Relaxed structures from a DFT study of an O vacancy near the interface of nitrided SiO2 on the polar faces of 4H-SiC

They can include metastable forms and reference structures, such as a clean host or a free molecule. Learned potentials proposed many of the starting structures, and made any amorphous part.

A periodic cell (C83H3N13O61Si122, charge +1, net moment 1 μB), relaxed in HSE06:
282
Lattice="11.0972 0 0 -0.4268 11.089 0 -0.4669 -0.38 26.8402" pbc="T T T"
C 7.985 0.699 0.563
C 2.027 2.068 0.732
C 3.286 7.3 0.733
C 0.199 7.957 0.738
C 10.124 2.938 0.828
C 6.335 6.52 0.777
N 5.004 1.38 0.948
C 1.208 5.066 0.89
N 8.374 8.79 0.918
N 5.403 9.566 0.895
N 10.541 10.973 0.925
N 7.094 3.611 0.995
N 4.192 4.289 0.996
N 9.25 5.832 1.034
N 2.447 10.251 0.967
Si 9.727 1.133 1.337
Si 5.027 7.858 1.323
Si 10.041 9.295 1.339
Si 7.101 10.007 1.284
Si 1.574 0.327 1.384
Si 6.679 1.905 1.375
Si 3.76 2.593 1.389
Si 8.045 7.082 1.433
Si 1.989 8.557 1.373
Si 4.137 10.76 1.391
Si 0.761 3.337 1.451
Si 8.772 4.14 1.461
Si 5.841 4.779 1.463
Si 2.943 5.519 1.454
Si -0.162 6.255 1.51
C 9.681 1.134 3.233
C 4.993 7.775 3.225
C 10.122 9.243 3.239
C 7.127 10.031 3.205
C 1.577 0.381 3.268
C 6.71 1.857 3.259
C 3.712 2.593 3.277
C 0.744 3.335 3.311
C 8.83 4.09 3.32
C 5.855 4.83 3.322
C 2.881 5.566 3.315
C -0.122 6.288 3.35
C 7.977 7.059 3.3
C 1.99 8.501 3.258
C 4.141 10.735 3.271
Si 6.275 0.142 3.896
Si 3.286 0.871 3.908
Si 0.298 1.605 3.901
Si 8.406 2.353 3.906
Si 5.426 3.09 3.913
Si 2.453 3.83 3.929
Si 10.546 4.56 3.943
Si 7.556 5.33 3.939
Si 4.583 6.064 3.924
Si 1.59 6.788 3.93
Si 9.687 7.541 3.927
Si 6.698 8.3 3.881
Si 3.709 9.008 3.886
Si 0.72 9.742 3.895
Si 8.834 10.489 3.867
C 6.276 0.137 5.792
C 3.29 0.871 5.796
C 0.299 1.605 5.787
C 8.412 2.349 5.794
C 5.433 3.092 5.798
C 2.448 3.832 5.807
C 10.549 4.566 5.816
C 7.558 5.324 5.814
C 4.581 6.062 5.804
C 1.588 6.79 5.812
C 9.687 7.537 5.807
C 6.696 8.283 5.782
C 3.711 9.003 5.786
C 0.726 9.736 5.785
C 8.835 10.48 5.767
Si 1.581 0.369 6.403
Si 9.69 1.108 6.401
Si 6.708 1.858 6.421
Si 3.728 2.597 6.414
Si 0.736 3.332 6.414
Si 8.833 4.082 6.412
Si 5.854 4.822 6.425
Si 2.877 5.562 6.419
Si -0.128 6.303 6.415
Si 7.979 7.05 6.425
Si 4.996 7.784 6.423
Si 2.008 8.513 6.428
Si 10.117 9.258 6.419
Si 7.129 9.998 6.414
Si 4.142 10.728 6.418
C 1.585 0.362 8.281
C 9.692 1.1 8.278
C 6.709 1.859 8.309
C 3.736 2.598 8.289
C 0.738 3.332 8.293
C 8.829 4.086 8.281
C 5.851 4.818 8.31
C 2.881 5.559 8.293
C -0.132 6.307 8.288
C 7.983 7.044 8.315
C 4.996 7.776 8.311
C 2.007 8.51 8.322
C 10.12 9.259 8.309
C 7.129 9.993 8.306
C 4.143 10.725 8.312
Si -0.114 -0.108 8.936
Si 7.989 0.627 8.934
Si 5.001 1.363 8.935
Si 2.038 2.074 8.883
Si 10.093 2.834 8.863
Si 7.134 3.589 8.932
Si 4.148 4.321 8.937
Si 1.165 5.092 8.88
Si 9.268 5.802 8.926
Si 6.275 6.544 8.94
Si 3.291 7.277 8.947
Si 0.293 8.021 8.946
Si 8.414 8.77 8.94
Si 5.423 9.493 8.944
Si 2.433 10.236 8.948
C 2.049 2.06 10.743
C 10.086 2.83 10.712
C 1.168 5.101 10.737
C -0.106 -0.103 10.843
C 7.993 0.63 10.832
C 4.999 1.363 10.829
C 7.143 3.593 10.826
C 4.153 4.319 10.838
C 9.272 5.796 10.825
C 6.279 6.54 10.834
C 8.418 8.776 10.835
C 5.419 9.481 10.844
C 3.284 7.268 10.85
C 0.282 8.015 10.853
C 2.429 10.231 10.856
Si 0.735 3.328 11.128
Si 9.713 1.139 11.434
Si 6.705 1.87 11.434
Si 3.709 2.594 11.448
Si 8.869 4.061 11.429
Si 7.994 7.043 11.427
Si 1.593 0.388 11.498
Si 5.866 4.815 11.461
Si 2.853 5.531 11.455
Si -0.121 6.27 11.462
Si 4.991 7.747 11.478
Si 1.991 8.499 11.46
Si 10.121 9.275 11.474
Si 7.124 9.997 11.451
Si 4.146 10.725 11.451
C 0.738 3.318 12.852
C 9.733 1.165 13.337
C 6.689 1.882 13.306
C 8.004 7.051 13.296
C 1.978 8.492 13.342
C 7.116 10.006 13.341
C 4.144 10.711 13.343
C 3.691 2.605 13.358
C 8.907 4.05 13.354
C 5.901 4.823 13.373
C 2.837 5.489 13.377
C -0.124 6.244 13.406
C 4.976 7.715 13.399
C 10.114 9.3 13.395
C 1.594 0.404 13.499
Si 6.262 0.159 13.938
Si 0.366 1.834 13.882
Si 8.413 2.355 13.917
Si 2.219 3.73 13.855
Si -0.364 4.376 13.874
Si 7.65 5.323 13.898
Si 9.685 7.564 13.946
Si 3.698 8.981 13.901
Si 3.338 0.883 13.995
Si 5.422 3.122 13.974
Si 4.551 5.955 14.025
Si 1.585 6.732 13.969
Si 6.704 8.259 13.958
Si 8.809 10.548 13.95
Si 0.719 9.727 14.067
C 0.758 3.303 15.162
H 6.718 8.25 15.44
O 7.872 5.451 15.525
O 3.509 8.932 15.53
O 3.644 0.963 15.62
O 8.395 2.192 15.558
O 8.558 10.732 15.589
N 6.306 0.414 15.686
N 5.368 3.104 15.742
O 4.527 5.668 15.671
N 1.651 6.786 15.727
N 9.527 7.716 15.68
N 0.75 9.366 15.829
Si 7.929 0.757 16.177
Si 2.159 8.393 16.226
Si 5.058 1.466 16.275
H 0.75 3.268 16.251
Si 8.954 6.263 16.397
O 10.314 5.339 16.57
Si 4.988 4.493 16.707
Si -0.55 8.634 16.723
Si 0.64 6.09 16.934
O 6.076 5.186 17.711
O 0.108 7.45 17.704
O 7.942 0.873 17.759
O 3.894 3.933 17.822
O 8.256 6.667 17.773
O 2.6 8.34 17.77
O 4.891 1.52 17.895
O 9.89 9.512 17.908
Si 6.855 6.346 18.499
Si 3.977 2.583 18.728
O 5.996 7.711 18.651
O 0.243 0.614 18.841
O 2.483 1.99 18.925
Si 7.64 0.368 19.245
Si 10.021 10.403 19.234
Si 2.518 8.89 19.252
O 2.062 10.421 19.274
O 6.008 10.366 19.29
Si 1.705 0.735 19.527
Si 5.558 8.859 19.706
O 8.556 10.733 19.737
O 3.955 8.775 19.938
O 7.353 5.84 19.954
O 1.431 7.877 20.017
O 7.47 1.708 20.126
O 10.027 6.327 20.122
O 4.579 2.783 20.207
Si 0.437 6.725 20.387
O -0.369 9.777 20.602
O 8.902 3.918 20.838
Si 8.684 5.523 20.785
O 1.448 0.838 21.134
O 6.227 8.489 21.117
Si 7.91 2.704 21.324
O 1.033 5.843 21.539
Si 5.109 2.625 21.723
O 6.532 3.4 21.834
Si 0.215 10.698 21.844
O 5.448 1.101 22.163
O 7.614 10.448 22.153
O 8.556 6.135 22.251
O 8.636 1.869 22.503
Si 6.61 9.237 22.483
O 10.524 0.111 22.747
O 3.986 3.146 22.743
O 1.25 9.927 22.82
Si 8.966 0.36 23.009
Si 1.261 5.824 23.161
O 5.313 9.833 23.224
O 7.337 8.18 23.417
Si 5.286 0.256 23.536
O 1.838 4.385 23.506
Si 7.705 6.631 23.526
O 2.316 6.966 23.526
O 6.38 5.724 23.686
O 3.72 0.251 23.847
O -0.133 6.135 23.856
Si 3.187 3.673 24.034
Si 2.04 10.397 24.172
O 8.622 0.022 24.565
O 4.59 7.344 24.696
O 6.145 0.857 24.784
O 4.174 4.712 24.77
O 8.598 6.571 24.845
Si 3.008 7.578 24.849
Si 5.279 5.882 24.852
O 2.593 9.112 24.948
O 1.504 0.171 25.122
O 2.633 2.562 25.061
O -0.054 2.199 25.232
Si 10.061 6.058 25.202
O 8.267 2.354 25.37
Si 7.601 0.856 25.535
O 9.918 4.474 25.506
Si 1.418 1.682 25.703
Si 9.719 2.908 25.861
O 6.091 5.877 26.232
O 2.543 6.756 26.163
O -0.328 7.153 26.189
H 0.777 4.693 26.64

A periodic cell (C83H3N13O61Si122, charge +1, net moment 1 μB), relaxed in HSE06:
282
Lattice="11.0972 0 0 -0.4268 11.089 0 -0.4669 -0.38 26.8402" pbc="T T T"
C 7.987 0.703 0.565
C 2.027 2.068 0.743
C 3.284 7.297 0.729
C 0.196 7.957 0.732
C 10.127 2.941 0.83
C 6.336 6.519 0.777
C 1.211 5.066 0.892
N 8.374 8.79 0.92
N 5.405 9.568 0.898
N 10.543 10.973 0.929
N 5.006 1.379 0.953
N 7.095 3.611 1.001
N 4.193 4.288 1.003
N 9.249 5.829 1.04
N 2.449 10.252 0.974
Si 9.729 1.136 1.332
Si 5.027 7.857 1.313
Si 10.043 9.295 1.335
Si 7.103 10.009 1.279
Si 1.576 0.327 1.383
Si 6.681 1.904 1.373
Si 3.76 2.592 1.388
Si 8.046 7.081 1.429
Si 1.989 8.555 1.366
Si 4.139 10.76 1.389
Si 0.763 3.337 1.45
Si 8.774 4.139 1.459
Si 5.842 4.78 1.462
Si 2.945 5.519 1.452
Si -0.161 6.254 1.502
C 9.684 1.133 3.234
C 4.995 7.774 3.222
C 10.124 9.242 3.239
C 7.13 10.03 3.205
C 1.579 0.379 3.271
C 6.713 1.856 3.262
C 3.715 2.591 3.28
C 0.747 3.334 3.314
C 8.833 4.089 3.322
C 5.858 4.828 3.324
C 2.883 5.564 3.317
C -0.119 6.287 3.348
C 7.979 7.058 3.301
C 1.992 8.499 3.257
C 4.144 10.733 3.272
Si 6.279 0.14 3.892
Si 3.289 0.869 3.904
Si 0.301 1.604 3.897
Si 8.409 2.352 3.903
Si 5.43 3.088 3.911
Si 2.456 3.828 3.926
Si 10.549 4.559 3.938
Si 7.559 5.33 3.936
Si 4.586 6.063 3.919
Si 1.593 6.787 3.924
Si 9.69 7.54 3.922
Si 6.7 8.3 3.875
Si 3.712 9.006 3.879
Si 0.723 9.74 3.89
Si 8.838 10.488 3.863
C 6.281 0.135 5.792
C 3.294 0.869 5.797
C 0.303 1.603 5.787
C 8.417 2.347 5.795
C 5.438 3.09 5.798
C 2.453 3.83 5.807
C 10.554 4.565 5.815
C 7.563 5.323 5.814
C 4.587 6.061 5.803
C 1.593 6.788 5.811
C 9.691 7.535 5.806
C 6.7 8.281 5.781
C 3.716 9.001 5.785
C 0.73 9.733 5.785
C 8.839 10.478 5.767
Si 1.585 0.366 6.397
Si 9.694 1.105 6.396
Si 6.713 1.855 6.417
Si 3.734 2.595 6.408
Si 0.741 3.329 6.407
Si 8.838 4.08 6.406
Si 5.859 4.82 6.42
Si 2.883 5.56 6.412
Si -0.124 6.301 6.409
Si 7.983 7.048 6.419
Si 5.001 7.781 6.418
Si 2.013 8.511 6.421
Si 10.121 9.256 6.412
Si 7.134 9.996 6.409
Si 4.147 10.726 6.412
C 1.59 0.359 8.279
C 9.698 1.097 8.278
C 6.715 1.856 8.308
C 3.742 2.595 8.286
C 0.744 3.328 8.29
C 8.835 4.082 8.279
C 5.858 4.816 8.309
C 2.888 5.557 8.29
C -0.126 6.304 8.286
C 7.989 7.041 8.314
C 5.003 7.773 8.31
C 2.014 8.508 8.32
C 10.125 9.256 8.308
C 7.136 9.989 8.306
C 4.15 10.722 8.31
Si -0.108 -0.113 8.931
Si 7.995 0.624 8.93
Si 5.007 1.36 8.93
Si 2.046 2.07 8.875
Si 10.1 2.83 8.857
Si 7.14 3.585 8.926
Si 4.154 4.317 8.928
Si 1.173 5.087 8.868
Si 9.273 5.798 8.917
Si 6.282 6.541 8.936
Si 3.299 7.275 8.941
Si 0.299 8.018 8.937
Si 8.421 8.767 8.935
Si 5.429 9.49 8.939
Si 2.44 10.235 8.94
C 2.059 2.055 10.737
C 10.094 2.824 10.71
C 1.179 5.094 10.728
C -0.098 -0.109 10.845
C 8 0.626 10.83
C 5.006 1.359 10.828
C 7.149 3.588 10.822
C 4.16 4.314 10.831
C 9.278 5.79 10.821
C 6.29 6.537 10.838
C 3.294 7.266 10.848
C 0.29 8.011 10.849
C 8.426 8.771 10.837
C 5.426 9.478 10.843
C 2.437 10.231 10.849
Si 0.745 3.321 11.117
Si 9.719 1.133 11.43
Si 6.711 1.865 11.431
Si 3.716 2.591 11.444
Si 8.874 4.052 11.419
Si 2.865 5.527 11.441
Si -0.109 6.26 11.432
Si 8.006 7.039 11.423
Si 2.001 8.504 11.445
Si 7.13 9.995 11.445
Si 4.153 10.722 11.448
Si 1.603 0.387 11.491
Si 5.87 4.809 11.451
Si 5.001 7.745 11.476
Si 10.129 9.268 11.47
C 0.752 3.307 12.842
C 9.743 1.156 13.335
C 6.696 1.878 13.304
C 8.024 7.043 13.311
C 1.988 8.503 13.327
C 7.124 10.003 13.336
C 4.151 10.706 13.343
C 3.698 2.605 13.357
C 8.912 4.04 13.352
C 5.903 4.816 13.362
C 2.852 5.488 13.364
C -0.099 6.229 13.378
C 4.989 7.712 13.406
C 10.123 9.284 13.413
C 1.604 0.407 13.493
Si -0.357 4.357 13.848
Si 6.267 0.157 13.938
Si 0.374 1.832 13.882
Si 8.418 2.34 13.919
Si 2.225 3.731 13.854
Si 7.643 5.304 13.877
Si 1.614 6.744 13.918
Si 9.725 7.529 13.903
Si 3.706 8.978 13.903
Si 8.813 10.543 13.945
Si 3.349 0.883 13.995
Si 5.428 3.116 13.978
Si 4.561 5.948 14.025
Si 6.717 8.26 13.954
Si 0.737 9.74 14.064
C 0.754 3.313 15.159
H 6.776 8.252 15.44
O 7.813 5.425 15.517
O 3.501 8.899 15.528
O 3.656 0.961 15.617
O 8.414 2.16 15.558
O 8.567 10.694 15.592
N 6.313 0.404 15.681
N 5.38 3.103 15.742
O 4.516 5.654 15.664
N 1.611 6.799 15.683
N 9.79 7.534 15.718
N 0.767 9.419 15.838
Si 7.934 0.733 16.189
H 0.741 3.302 16.246
Si 5.068 1.464 16.283
Si 2.167 8.395 16.276
Si 8.826 6.21 16.453
Si 0.167 6.503 16.471
Si 4.975 4.485 16.72
O 10.207 5.302 16.726
Si -0.541 8.811 16.783
O 6.057 5.195 17.718
O 8.097 6.833 17.701
O 0.128 7.576 17.685
O 7.926 0.85 17.765
O 3.879 3.911 17.812
O 2.624 8.307 17.796
O 4.905 1.521 17.896
O 9.807 9.626 17.915
Si 6.776 6.379 18.543
Si 3.957 2.563 18.731
O 5.864 7.696 18.711
O 0.183 0.676 18.888
O 2.476 1.939 18.881
O 1.943 10.365 19.194
Si 7.575 0.375 19.26
Si 2.423 8.825 19.309
O 5.954 10.366 19.282
Si 9.966 10.47 19.3
Si 1.683 0.708 19.521
Si 5.466 8.881 19.75
O 8.489 10.758 19.776
O 7.391 5.851 19.924
O 3.876 8.839 19.995
O 7.387 1.72 20.119
O 10.056 6.252 20.133
Si 0.609 6.386 20.133
O 1.384 7.845 20.078
O 4.53 2.767 20.215
O -0.416 9.829 20.628
O 8.854 3.895 20.823
Si 8.738 5.521 20.767
O 1.497 0.813 21.136
O 6.179 8.517 21.138
Si 7.852 2.715 21.322
O 1.073 5.737 21.534
Si 5.055 2.63 21.739
O 6.475 3.407 21.838
Si 0.214 10.714 21.865
O 5.399 1.108 22.188
O 8.523 6.089 22.249
O 7.635 10.421 22.175
O 8.566 1.861 22.497
Si 6.607 9.232 22.508
O 10.529 0.187 22.75
O 3.924 3.165 22.744
O 1.224 9.935 22.855
Si 8.96 0.373 23.009
Si 1.244 5.823 23.121
O 5.33 9.849 23.267
O 7.319 8.151 23.421
Si 7.696 6.601 23.518
O 2.318 6.952 23.517
Si 5.271 0.263 23.564
O 1.792 4.403 23.622
O 6.363 5.706 23.695
O -0.142 6.17 23.838
O 3.712 0.229 23.896
Si 3.156 3.683 24.061
Si 2.024 10.378 24.202
O 8.622 0.04 24.571
O 4.577 7.331 24.728
O 6.138 0.884 24.801
O 4.177 4.69 24.8
O 8.584 6.55 24.846
Si 2.987 7.554 24.844
Si 5.271 5.87 24.861
O 2.569 9.087 24.974
O 2.644 2.539 25.081
O 1.495 0.153 25.162
O -0.052 2.195 25.242
Si 10.065 6.069 25.175
O 8.269 2.373 25.379
Si 7.601 0.875 25.532
O 9.94 4.485 25.515
Si 1.419 1.675 25.71
Si 9.726 2.922 25.858
O 6.097 5.866 26.239
O 2.525 6.735 26.169
O -0.338 7.16 26.186
H 0.78 4.695 26.643

A periodic cell (C83H3N13O61Si122), relaxed in HSE06:
282
Lattice="11.0972 0 0 -0.4268 11.089 0 -0.4669 -0.38 26.8402" pbc="T T T"
C 7.991 0.699 0.559
C 2.033 2.059 0.724
C 3.289 7.289 0.693
C 0.206 7.939 0.681
C 10.131 2.937 0.818
C 6.335 6.515 0.757
N 5.009 1.375 0.948
C 1.216 5.056 0.882
N 8.374 8.784 0.907
N 5.407 9.564 0.89
N 10.546 10.967 0.917
N 7.097 3.605 0.994
N 4.196 4.282 0.993
N 9.247 5.819 1.027
N 2.452 10.247 0.96
Si 9.732 1.131 1.326
Si 5.026 7.852 1.3
Si 1.993 8.546 1.34
Si 10.048 9.283 1.308
Si 7.105 10.005 1.274
Si 1.58 0.322 1.375
Si 6.684 1.9 1.37
Si 3.762 2.587 1.382
Si 0.768 3.329 1.442
Si 2.947 5.515 1.439
Si 8.046 7.073 1.417
Si 4.141 10.756 1.384
Si 8.776 4.133 1.452
Si 5.843 4.776 1.453
Si -0.161 6.246 1.479
C 9.685 1.131 3.228
C 4.993 7.771 3.213
C 1.993 8.493 3.238
C 10.127 9.235 3.22
C 7.13 10.027 3.2
C 1.58 0.377 3.263
C 6.712 1.853 3.259
C 3.714 2.589 3.275
C 0.748 3.331 3.307
C 8.832 4.085 3.317
C 5.857 4.827 3.317
C 2.884 5.563 3.307
C -0.119 6.286 3.329
C 7.977 7.054 3.291
C 4.143 10.731 3.267
Si 6.278 0.138 3.892
Si 3.288 0.867 3.905
Si 0.302 1.602 3.897
Si 8.409 2.35 3.903
Si 5.428 3.088 3.911
Si 2.455 3.828 3.924
Si 10.549 4.559 3.934
Si 7.557 5.327 3.934
Si 4.584 6.061 3.918
Si 1.591 6.785 3.918
Si 9.689 7.535 3.915
Si 6.699 8.296 3.872
Si 3.709 9.003 3.875
Si 0.723 9.735 3.882
Si 8.84 10.483 3.856
C 6.277 0.135 5.791
C 3.291 0.872 5.797
C 0.301 1.605 5.787
C 8.413 2.348 5.794
C 5.434 3.092 5.798
C 2.449 3.833 5.806
C 10.55 4.567 5.811
C 7.558 5.323 5.813
C 4.581 6.061 5.803
C 1.588 6.789 5.807
C 9.688 7.535 5.8
C 6.695 8.28 5.779
C 3.711 9.001 5.782
C 0.728 9.733 5.78
C 8.837 10.477 5.762
Si 1.582 0.367 6.404
Si 9.691 1.107 6.399
Si 6.708 1.858 6.423
Si 3.729 2.599 6.418
Si 0.737 3.333 6.414
Si 8.834 4.082 6.412
Si 5.852 4.822 6.428
Si 2.877 5.562 6.422
Si -0.127 6.302 6.416
Si 7.979 7.048 6.425
Si 4.995 7.782 6.425
Si 2.008 8.511 6.428
Si 10.119 9.255 6.416
Si 7.13 9.996 6.412
Si 4.141 10.727 6.419
C 1.585 0.363 8.284
C 9.691 1.102 8.277
C 6.707 1.862 8.311
C 3.734 2.604 8.296
C 0.738 3.336 8.295
C 8.828 4.089 8.284
C 5.848 4.821 8.317
C 2.879 5.562 8.301
C -0.132 6.308 8.292
C 7.982 7.044 8.317
C 4.993 7.776 8.316
C 2.006 8.51 8.326
C 10.12 9.259 8.31
C 7.128 9.993 8.306
C 4.139 10.725 8.315
Si -0.116 -0.107 8.938
Si 7.987 0.628 8.936
Si 4.997 1.365 8.942
Si 2.036 2.077 8.889
Si 10.094 2.837 8.867
Si 7.131 3.592 8.939
Si 1.165 5.096 8.894
Si 9.269 5.805 8.937
Si 6.274 6.546 8.95
Si 8.413 8.771 8.944
Si 5.421 9.494 8.949
Si 4.145 4.328 8.955
Si 3.288 7.278 8.962
Si 0.293 8.021 8.957
Si 2.43 10.233 8.959
C 2.046 2.067 10.749
C 10.086 2.835 10.715
C -0.108 -0.098 10.841
C 7.988 0.634 10.831
C 4.992 1.366 10.835
C 7.138 3.598 10.832
C 1.166 5.109 10.755
C 9.274 5.801 10.839
C 6.278 6.546 10.845
C 8.415 8.779 10.837
C 5.413 9.484 10.848
C 4.148 4.331 10.866
C 3.28 7.27 10.869
C 0.279 8.017 10.866
C 2.422 10.227 10.87
Si 0.733 3.335 11.144
Si 9.709 1.144 11.435
Si 6.699 1.873 11.44
Si 8.866 4.063 11.437
Si 7.993 7.048 11.444
Si 1.59 0.395 11.504
Si 3.704 2.601 11.464
Si 5.869 4.824 11.487
Si 2.843 5.543 11.501
Si -0.119 6.276 11.498
Si 4.987 7.752 11.497
Si 1.984 8.492 11.496
Si 10.118 9.28 11.481
Si 7.119 10 11.454
Si 4.139 10.726 11.463
C 0.735 3.329 12.868
C 9.727 1.171 13.332
C 6.682 1.886 13.308
C 8.004 7.061 13.31
C 7.107 10.011 13.338
C 3.687 2.615 13.372
C 8.905 4.048 13.351
C 5.913 4.835 13.405
C 2.821 5.505 13.444
C 4.969 7.722 13.417
C 1.965 8.48 13.383
C 10.113 9.313 13.391
C 4.135 10.712 13.351
C 1.591 0.42 13.489
C -0.127 6.25 13.454
Si 6.253 0.163 13.943
Si 0.357 1.841 13.89
Si 8.406 2.358 13.92
Si 2.209 3.736 13.888
Si -0.375 4.381 13.894
Si 7.681 5.333 13.937
Si 3.682 8.982 13.93
Si 8.801 10.556 13.941
Si 3.334 0.891 14.002
Si 5.421 3.13 13.99
Si 9.683 7.582 13.969
Si 6.7 8.266 13.97
Si 4.553 5.963 14.058
Si 1.56 6.728 14.124
Si 0.721 9.748 14.069
C 0.726 3.301 15.182
O 8.028 5.446 15.543
H 6.717 8.265 15.45
O 3.637 0.972 15.625
O 8.387 2.194 15.558
O 3.489 8.944 15.551
O 8.542 10.744 15.572
N 6.296 0.418 15.685
O 4.547 5.679 15.698
N 9.539 7.775 15.684
N 5.367 3.107 15.752
N 0.747 9.451 15.815
N 1.612 6.812 15.914
Si 7.918 0.761 16.184
Si 5.052 1.47 16.286
H 0.705 3.276 16.27
Si 2.133 8.45 16.293
Si 9.023 6.331 16.466
Si 5.012 4.499 16.73
Si -0.608 8.807 16.695
O 10.38 5.476 16.842
Si 0.638 6.295 17.338
O 6.13 5.179 17.695
O 8.198 6.814 17.739
O 7.914 0.877 17.762
O 3.925 3.945 17.846
O 0.042 7.764 17.769
O 2.612 8.456 17.816
O 9.771 9.746 17.802
O 4.895 1.522 17.902
Si 6.867 6.357 18.514
O 5.934 7.667 18.704
O 0.278 0.691 18.827
Si 4.001 2.593 18.754
O 2.509 2.018 18.963
Si 10.017 10.501 19.204
Si 7.626 0.384 19.262
Si 2.477 8.89 19.347
O 6.04 10.336 19.303
O 2.071 10.453 19.364
Si 1.718 0.768 19.566
Si 5.535 8.846 19.739
O 9.006 -0.239 19.777
O 7.432 5.797 19.912
Si 0.669 6.401 19.916
O 3.947 8.815 19.995
O 7.409 1.724 20.131
O 10.126 6.198 20.064
O 1.451 7.85 20.063
O 4.628 2.783 20.22
O -0.366 9.843 20.544
Si 8.8 5.504 20.724
O 8.925 3.878 20.837
O 6.222 8.466 21.142
O 1.417 0.894 21.165
Si 7.92 2.699 21.327
O 1.169 5.69 21.317
Si 5.139 2.598 21.739
Si 0.213 10.701 21.819
O 6.552 3.376 21.888
O 5.455 1.062 22.165
O 8.569 6.112 22.194
O 7.622 10.414 22.162
O 8.649 1.834 22.488
Si 6.623 9.203 22.503
O 10.532 0.062 22.768
O 4.004 3.096 22.753
O 1.269 9.94 22.784
Si 1.289 5.781 22.929
Si 8.976 0.332 23.001
O 5.345 9.811 23.27
O 1.851 4.366 23.438
O 2.329 6.913 23.429
O 7.356 8.143 23.427
Si 5.299 0.233 23.546
Si 7.74 6.59 23.475
O 6.405 5.699 23.677
O -0.085 6.092 23.72
O 3.74 0.21 23.882
Si 3.179 3.668 24.004
Si 2.039 10.364 24.151
O 8.626 0.022 24.567
O 4.573 7.315 24.656
O 6.149 0.867 24.79
O 4.183 4.692 24.751
Si 5.285 5.867 24.82
O 8.657 6.519 24.783
Si 2.978 7.515 24.773
O 2.544 9.046 24.91
O 1.523 0.145 25.123
O 2.621 2.567 25.052
Si 10.144 6.04 25.085
O -0.056 2.156 25.228
O 8.277 2.366 25.367
Si 7.609 0.865 25.523
O 9.992 4.467 25.482
Si 1.427 1.662 25.684
Si 9.738 2.911 25.841
O 2.547 6.714 26.127
O -0.292 7.133 26.126
O 6.088 5.878 26.215
H 0.788 4.68 26.634
